Relaxed structures: amorphous W58B37Co5

A learned potential made each cell by melting and quenching, and DFT then relaxed it at 0 K.

A cell of the glass, with its volume free (37 B, 5 Co and 58 W atoms), relaxed in r2SCAN:
100
Lattice="10.6422 0 0 0 10.6422 0 0 0 10.6422" pbc="T T T"
B 4.771 7.764 0.011
B 8.004 4.271 0.082
W 9.893 5.512 0.127
B 8.864 7.561 0.064
B 5.143 1.132 0.229
W 3.948 3.073 0.413
W 3.568 5.699 0.422
B 5.707 6.466 0.737
B 2.172 8.915 0.695
B 1.066 10.234 0.697
W 6.83 8.467 0.786
W 6.659 2.751 1.217
W 1.146 4.06 1.157
W 3.206 0.243 1.306
W 9.664 9.222 1.418
W 1.272 7.008 1.619
B 9.475 7.06 1.692
W 7.588 5.641 1.758
W 5.811 0.082 2.021
B 2.46 2.332 2.026
W 3.955 8.163 1.964
W 8.406 0.687 2.243
W 0.42 1.203 2.309
W 9.159 3.364 2.302
B 6.052 7.157 2.487
W 5.119 5.134 2.605
W 4.585 2.346 3.017
B 5.971 8.822 2.988
B 10.349 7.863 3.071
W 2.742 4.399 3.198
W 1.522 9.333 3.178
B 2.542 1.018 3.336
W 10.004 5.666 3.385
W 8.011 7.778 3.367
B 6.762 1.58 3.642
Co 6.92 3.621 3.615
W 2.793 6.795 4.045
W 4.09 10.038 4.03
W 9.582 9.756 4.146
W 0.547 3.474 4.254
B 8.815 3.876 4.376
B 1.348 1.399 4.491
B 5.348 1.06 4.68
W 5.33 7.533 4.65
W 6.937 10.068 4.726
W 8.948 1.685 4.912
W 7.453 5.579 5.011
B 0.258 0.345 5.309
W 3.287 2.251 5.255
B 0.555 5.647 5.333
B 2.316 8.58 5.328
W 4.868 4.761 5.402
B 0.694 9.274 5.47
W 9.912 7.446 5.59
B 7.48 7.826 5.57
W 6.6 2.443 5.886
B 1.578 6.876 5.969
B 4.009 9.076 6.038
W 2.221 4.585 6.238
W 2.242 0.006 6.372
W 9.444 4.429 6.409
W 0.547 2.164 6.548
B 8.348 8.986 6.613
B 5.931 6.421 6.677
B 7.781 0.082 6.838
W 4.814 0.53 6.819
W 3.635 6.997 6.854
B 4.711 3.113 6.998
W 6.092 8.845 7.1
Co 8.082 6.834 7.339
Co 1.347 8.486 7.34
W 10.087 10.269 7.271
W 6.784 4.485 7.76
B 3.736 9.15 7.792
W 0.398 6.299 7.877
W 8.55 1.934 7.958
W 2.786 2.364 8.115
B 6.662 0.263 8.239
W 4.051 4.76 8.461
B 9.031 5.295 8.51
B 0.237 1.56 8.611
W 0.444 3.847 8.746
W 5.574 2.199 8.901
W 5.619 6.903 8.926
B 9.282 7.036 9.031
W 8.069 8.996 9.038
W 2.112 10.244 9.117
W 2.89 7.632 9.414
B 7.459 3.005 9.662
W 5.022 9.816 9.657
B 3.702 1.085 9.822
B 2.35 4.022 9.833
Co 7.656 6.174 9.798
W 0.328 8.189 9.853
W 10.017 0.103 9.963
B 1.443 5.754 10.029
W 7.368 0.55 10.392
Co 5.931 4.607 10.399
W 1.547 1.833 10.523
W 9.438 2.568 10.508

A cell of the glass, with its volume free (37 B, 5 Co and 58 W atoms), relaxed in r2SCAN:
100
Lattice="10.6642 0 0 0 10.6642 0 0 0 10.6642" pbc="T T T"
W 6.45 1.041 0.024
B 1.927 1.387 0.052
B 9.96 3.71 0.104
W 10.193 7.674 0.492
B 7.915 7.822 0.513
B 1.922 7.934 0.577
W 4.006 0.192 0.665
Co 6.5 9.403 0.941
W 8.194 2.665 1.113
W 8.409 5.485 1.122
W 8.953 10.358 1.157
W 0.002 1.642 1.288
W 5.929 6.801 1.308
W 1.456 9.952 1.318
W 3.901 4.866 1.375
B 6.236 4.628 1.822
B 1.841 4.576 1.95
W 5.342 2.568 2.099
W 3.908 8.595 2.055
B 7.272 0.789 2.235
W 2.552 2.282 2.154
W 10.445 4.158 2.429
B 10.069 6.498 2.362
W 1.603 6.797 2.35
B 4.119 6.588 2.807
W 8.153 7.664 2.835
B 6.271 8.952 2.76
B 2.965 10.619 2.773
W 10.334 9.225 3.064
W 5.147 0.161 3.178
W 7.532 3.79 3.405
B 8.882 5.532 3.39
B 1.94 8.998 3.449
W 9.259 1.517 3.574
B 6.86 1.547 3.796
B 0.593 2.708 3.915
W 5.001 4.878 3.882
W 1.208 0.588 4.065
W 2.006 4.554 4.11
W 5.706 7.573 4.26
W 7.656 10.073 4.306
B 5.647 2.65 4.454
Co 3.649 2.223 4.596
W 10.352 6.649 4.552
W 2.892 7.233 4.649
Co 3.315 9.885 4.675
B 9.332 8.641 4.82
B 9.905 10.409 5.017
W 7.541 5.782 5.196
W 9.76 4.057 5.271
W 7.559 2.4 5.718
W 0.875 8.759 5.695
W 5.485 0.496 5.834
B 2.544 0.839 5.786
B 3.229 3.715 5.822
B 4.655 6.426 5.896
B 3.312 5.408 5.953
W 1.21 2.758 6.118
Co 4.699 8.649 6.181
B 6.607 9.217 6.255
W 5.348 4.12 6.443
W 1.061 5.727 6.497
W 8.479 8.051 6.684
W 0.392 0.474 6.946
B 9.334 5.807 6.894
W 8.368 0.157 6.95
B 9.608 2.407 6.993
W 6.159 6.925 7.297
W 3.116 10.068 7.333
W 3.639 2.019 7.374
W 2.975 7.324 7.491
W 7.859 4.154 7.644
B 10.049 9.37 7.734
B 1.247 9.053 7.927
W 2.678 4.387 7.998
W 6.208 1.921 8.133
W 10.448 4.238 8.366
B 5.996 5.147 8.44
W 10.544 7.287 8.364
W 5.857 9.564 8.459
B 4.769 3.889 8.595
Co 1.406 2.079 8.796
B 7.513 0.413 8.907
B 4.483 0.529 8.99
B 2.772 0.652 9.298
W 9.23 1.796 9.324
W 8.087 6.261 9.29
W 8.497 9.242 9.443
W 4.693 6.625 9.575
W 0.407 10.37 9.573
W 2.986 8.955 9.734
B 8.44 3.936 9.884
B 3.587 4.697 9.926
W 1.826 6.289 9.865
B 6.589 8.007 9.936
W 3.911 2.5 10.135
B 10.301 5.596 10.224
W 6.197 4.077 10.317
W 1.485 3.794 10.645
B 4.987 8.575 10.617

A cell of the glass, with its volume free (37 B, 5 Co and 58 W atoms), relaxed in r2SCAN:
100
Lattice="10.6478 0 0 0 10.6478 0 0 0 10.6478" pbc="T T T"
W 4.212 0.664 0.295
W 5.293 8.172 0.484
W 0.192 6.644 0.587
W 2.729 7.287 0.949
B 2.751 9.553 0.857
W 10.139 4.178 1.134
B 6.366 0.639 1.233
B 0.387 1.369 1.205
W 8.493 1.588 1.232
W 2.299 2.715 1.354
W 8.604 7.642 1.423
W 5.728 2.88 1.469
W 6.959 5.596 1.571
W 4.232 5.281 1.715
W 10.009 10.024 1.748
B 8.12 3.71 2.241
W 7.198 9.589 2.472
W 4.522 10.057 2.486
W 1.898 0.285 2.625
B 3.958 1.605 2.629
B 2.673 8.739 2.553
W 1.802 4.752 3.072
W 5.075 7.599 3.054
B 2.793 6.906 3.189
W 0.644 7.975 3.156
W 10.594 2.409 3.31
B 8.736 0.705 3.366
W 9.703 5.328 3.383
B 7.436 4.701 3.549
B 5.784 5.477 3.51
B 9.108 8.74 3.455
W 6.348 1.218 3.551
B 2.473 2.355 3.576
W 4.512 3.449 3.791
W 7.646 7.002 3.805
W 10.446 10.446 4.524
W 8.358 2.972 4.622
B 5.423 9.663 4.588
W 3.82 0.784 4.835
B 1.536 1.359 4.768
W 3.03 8.772 4.794
B 0.309 4.175 4.913
W 3.934 5.934 4.877
W 7.8 9.842 5.114
W 1.251 6.348 5.254
Co 5.869 7.816 5.399
Co 9.573 7.813 5.43
B 0.815 8.71 5.434
W 2.52 3.421 5.623
W 6.462 5.01 5.582
B 7.267 1.359 5.672
B 5.848 0.35 5.754
B 7.673 6.954 5.959
B 8.826 1.008 6.154
W 5.514 2.563 6.182
W 9.269 5.23 6.191
W 10.64 2.302 6.297
B 3.237 7.305 6.447
B 4.448 4.56 6.532
B 0.774 4.515 6.715
W 2.022 0.152 6.772
W 4.734 9.378 6.951
W 9.885 9.886 7.036
B 7.33 6.11 7.441
B 0.355 6.18 7.377
W 8.065 2.896 7.496
W 5.112 6.758 7.519
W 1.495 8.103 7.474
W 7.571 8.411 7.542
B 3.882 3.354 7.593
W 7.123 0.315 7.669
W 2.639 5.459 7.746
W 4.16 1.15 8.021
B 0.467 0.923 8.098
W 1.793 2.816 8.315
W 5.875 4.349 8.367
B 10.047 2.218 8.466
B 8.233 5.114 8.475
B 0.911 9.933 8.544
W 10.37 4.577 8.753
W 9.653 7.407 8.831
B 5.726 8.539 8.928
B 5.415 10.258 9.248
W 3.443 8.996 9.314
B 2.113 6.984 9.44
W 9.681 0.13 9.636
B 8.796 2.136 9.632
W 6.933 6.692 9.655
W 6.467 1.62 9.808
Co 4.188 6.056 9.773
W 3.965 3.335 9.908
W 1.828 0.627 10.061
Co 1.001 8.761 10.112
Co 0.172 2.512 10.279
W 7.785 3.927 10.325
B 8.939 5.792 10.337
W 7.453 9.578 10.371
W 1.938 4.892 10.466
B 5.615 4.78 10.586
B 9.713 8.765 10.595

A cell of the glass, with its volume free (37 B, 5 Co and 58 W atoms), relaxed in r2SCAN:
100
Lattice="10.6552 0 0 0 10.6552 0 0 0 10.6552" pbc="T T T"
B 7.928 5.463 0.159
W 5.604 6.52 0.205
W 5.197 0.11 0.372
W 9.506 0.247 0.485
W 9.274 7.394 0.695
B 6.376 1.971 0.864
B 4.642 2.377 0.888
W 1.201 6.329 1.045
W 6.131 4.135 1.054
B 1.863 4.104 1.239
W 3.331 8.205 1.441
W 0.446 2.246 1.482
W 9.789 4.58 1.504
B 8.735 9.258 1.743
B 3.768 1.078 1.813
W 6.438 8.348 1.868
W 1.856 0.06 2.108
W 8.235 2.408 2.063
W 3.626 5.5 2.135
W 7.732 5.858 2.409
B 5.571 6.37 2.59
W 7.289 0.016 2.684
B 10.029 6.482 2.697
W 0.466 8.546 2.667
W 3.092 2.992 2.886
W 5.485 1.888 2.997
B 2.066 6.904 3.041
W 4.544 9.953 2.995
B 9.987 3.048 3.343
B 4.708 7.698 3.336
W 9.808 0.172 3.363
W 0.953 4.794 3.399
B 8.611 4.055 3.582
W 8.601 8.137 3.725
W 5.912 4.391 3.802
B 6.508 9.065 4.179
W 0.941 1.899 4.324
B 3.791 4.687 4.357
B 10.283 6.71 4.39
B 1.175 10.221 4.386
B 2.596 6.044 4.498
W 2.614 8.474 4.514
B 8.092 5.244 4.602
W 3.249 0.758 4.743
W 7.782 2.083 4.659
W 6.485 6.873 4.794
B 4.924 8.52 4.909
B 8.139 10.288 4.899
W 5.763 0.11 5.355
W 9.928 3.785 5.543
W 10.41 8.768 5.542
W 2.23 3.822 5.647
W 4.792 2.891 5.667
Co 8.806 6.442 6.037
W 0.771 6.097 6.125
W 4.254 6.176 6.125
W 9.823 0.772 6.217
W 6.962 4.447 6.398
B 7.59 0.374 6.463
B 0.894 2.232 6.627
Co 4.095 9.068 6.658
W 1.707 0.027 6.76
B 8.494 2.606 6.821
W 7.918 8.833 6.84
B 4.075 0.73 6.957
Co 6.563 1.962 6.962
B 6.82 6.674 7.049
B 9.992 7.493 7.354
B 0.811 3.797 7.52
W 1.756 8.14 7.574
W 2.861 2.611 7.947
B 4.633 4.273 7.854
W 9.368 4.571 7.986
W 2.519 5.319 8.02
B 3.82 7.45 7.98
W 5.909 10.41 8.117
B 7.58 3.137 8.211
W 8.318 0.887 8.547
Co 5.748 7.798 8.471
W 10.105 9.454 8.528
B 4.564 5.953 8.701
B 4.159 0.898 8.805
W 0.251 1.671 8.806
W 6.563 5.018 8.934
W 8.307 6.997 8.867
B 1.556 10.457 9.028
W 0.367 6.679 9.143
W 3.547 9.437 9.229
W 5.688 2.418 9.346
W 0.866 4.024 9.867
Co 3.089 6.938 9.917
B 9.551 5.294 10.082
W 8.615 3.044 10.207
W 7.474 9.274 10.183
W 3.743 4.281 10.322
W 2.825 1.629 10.45
B 5.21 8.607 10.53
B 0.965 0.47 10.635
B 7.346 0.898 10.627
W 1.215 8.882 10.574

A cell of the glass, with its volume free (37 B, 5 Co and 58 W atoms), relaxed in r2SCAN:
100
Lattice="10.6533 0 0 0 10.6533 0 0 0 10.6533" pbc="T T T"
B 4.614 2.147 0.06
B 5.535 5.556 0.224
B 3.934 6.262 0.164
B 5.905 0.989 0.252
W 3.954 10.438 0.295
W 1.235 4.232 0.566
W 1.319 0.074 0.993
W 9.201 3.415 1.053
B 10.011 1.312 1.209
W 7.764 0.933 1.346
W 2.761 2.279 1.362
Co 9.926 5.764 1.507
B 7.249 7.834 1.525
B 8.546 9.029 1.519
W 4.814 7.758 1.65
W 0.197 8.16 1.671
B 5.701 10.513 1.651
W 4.287 4.564 1.765
W 7.19 5.526 1.773
W 2.219 6.393 1.767
B 2.58 8.84 1.892
W 5.337 1.952 2.182
B 7.335 3.034 2.349
B 2.135 4.25 2.719
W 0.503 2.61 2.793
B 8.991 2.084 2.883
B 1.247 9.664 2.888
W 9.7 10.509 2.92
B 6.576 7.329 3.043
W 6.926 9.545 3.143
W 3.898 10.415 3.114
B 5.345 6.03 3.207
W 8.903 7.425 3.51
W 8.82 4.229 3.677
W 0.52 5.718 3.806
W 3.285 2.688 3.956
W 5.862 3.838 4
W 2.189 8.108 4.084
W 1.563 0.625 4.309
W 7.343 1.489 4.276
W 3.37 5.41 4.308
B 0.203 9.212 4.314
B 5.074 1.489 4.412
W 4.877 7.993 4.407
W 6.986 6.089 4.78
Co 9.769 1.923 4.974
B 3.308 9.901 5.173
B 6.996 8.538 5.28
W 8.891 9.831 5.438
W 1.342 3.484 5.584
W 5.639 10.31 5.825
B 5.611 2.254 5.88
W 9.647 5.54 6.037
B 3.867 6.561 6.094
W 7.627 3.691 6.157
B 0.7 1.268 6.277
Co 8.402 7.597 6.299
W 1.13 9.565 6.318
W 1.5 6.648 6.466
Co 3.448 8.466 6.456
W 3.192 1.118 6.613
B 2.956 5.028 6.611
W 5.16 4.713 6.71
B 7.415 5.87 6.915
W 5.839 7.465 6.933
W 7.63 1.225 7.012
B 3.167 3.424 7.251
W 9.911 3.006 7.367
B 4.671 2.688 7.492
B 1.274 2.051 7.732
W 9.899 0.444 7.867
B 10.485 6.067 7.97
B 2.155 8.305 8.033
W 10.174 8.352 8.038
W 7.467 9.318 7.99
B 8.639 6.603 8.097
B 6.14 3.339 8.209
W 1.474 4.428 8.397
W 3.679 6.649 8.415
B 7.819 3.391 8.481
W 4.385 9.439 8.484
W 5.586 1.094 8.755
W 1.559 10.291 8.929
W 6.716 5.582 9.013
B 5.954 7.849 9.093
W 2.949 1.82 9.204
B 7.75 0.377 9.273
W 4.191 4.147 9.547
W 9.337 4.738 9.454
Co 8.621 2.042 9.604
W 0.381 2.1 9.96
W 0.573 6.569 9.955
B 2.535 5.654 10.074
B 0.443 8.769 10.174
W 8.702 7.453 10.427
W 2.619 8.176 10.37
W 9.468 10.17 10.401
W 6.624 3.306 10.64
B 6.444 7.105 10.647
W 6.548 9.399 10.59

A cell of the glass, with its volume free (37 B, 5 Co and 58 W atoms), relaxed in r2SCAN:
100
Lattice="10.6713 0 0 0 10.6713 0 0 0 10.6713" pbc="T T T"
W 2.018 0.412 0.016
Co 2.913 2.877 0.514
W 9.131 5.258 0.515
W 7.447 3.117 0.551
B 5.252 10.335 0.562
B 8.119 9.163 0.761
B 3.991 4.531 0.927
W 6.135 5.545 1.091
Co 7.442 0.368 1.196
W 10.147 10.071 1.163
W 1.052 4.43 1.26
W 5.085 1.82 1.396
B 2.821 8.139 1.502
W 0.766 7.039 1.659
W 6.047 8.54 1.762
B 1.549 9.368 1.793
B 9.74 3.45 1.866
B 3.016 1.467 2.038
W 0.857 1.883 2.056
W 3.703 6.253 2.241
W 8.722 7.376 2.168
W 3.815 10.089 2.308
B 6.878 2.452 2.559
W 8.915 1.564 2.831
W 3.355 3.568 2.914
W 7.954 4.583 2.912
B 0.012 8.748 2.855
B 6.533 6.583 3.041
B 1.773 5.422 3.168
Co 10.28 5.378 3.207
B 5.431 2.819 3.423
W 8.594 9.572 3.527
W 2.198 8.212 3.717
B 5.452 9.36 3.741
B 2.475 1.464 3.777
B 9.807 3.366 3.77
B 6.795 8.138 3.771
W 6.147 0.716 3.861
W 0.674 10.599 3.962
W 5.594 4.904 4.244
Co 4.78 7.626 4.185
W 1.331 3.515 4.633
B 0.901 5.798 4.656
B 8.083 0.593 4.934
W 7.439 2.897 4.888
W 8.041 6.718 4.874
W 10.577 7.789 4.869
W 3.1 5.703 4.981
W 3.622 10.149 5.045
W 4.318 2.373 5.271
W 9.657 4.729 5.624
W 6.778 9.348 5.647
W 9.809 1.895 5.662
B 1.315 9.479 5.886
W 1.755 1.217 6.019
B 5.269 0.375 6.1
B 4.417 4.566 6.116
B 7.422 4.918 6.21
W 5.805 6.585 6.31
W 9.467 10.052 6.255
W 2.967 7.897 6.372
B 9.637 6.798 6.578
B 0.515 3.322 6.853
W 1.106 5.745 6.92
W 7.119 1.127 6.993
W 5.88 3.536 7.141
W 2.737 3.619 7.329
Co 8.546 3.417 7.467
W 7.946 7.888 7.578
W 0.21 8.306 7.688
W 4.035 1.26 7.801
B 9.139 1.269 7.786
W 5.251 9.382 7.826
W 4.025 5.894 7.935
W 2.486 9.718 8.187
W 0.593 1.307 8.323
B 2.253 7.32 8.389
W 9.448 5.901 8.517
B 5.803 7.237 8.472
W 6.945 5.176 8.841
B 7.241 2.857 8.965
W 0.393 3.987 9.125
W 8.594 10.227 9.207
B 2.533 2.492 9.268
B 8.768 3.791 9.451
B 0.272 10.012 9.506
W 6.125 1.047 9.585
W 4.885 3.695 9.746
B 4.14 10.48 9.701
B 5.174 6.199 9.836
B 3.943 1.58 10.023
W 2.644 5.609 10.05
B 0.429 6.033 10.215
W 7.173 7.497 10.171
W 9.749 7.949 10.187
W 4.341 8.204 10.344
W 1.608 8.319 10.267
B 1.105 2.41 10.44
W 9.604 1.807 10.47
B 6.682 9.691 10.451
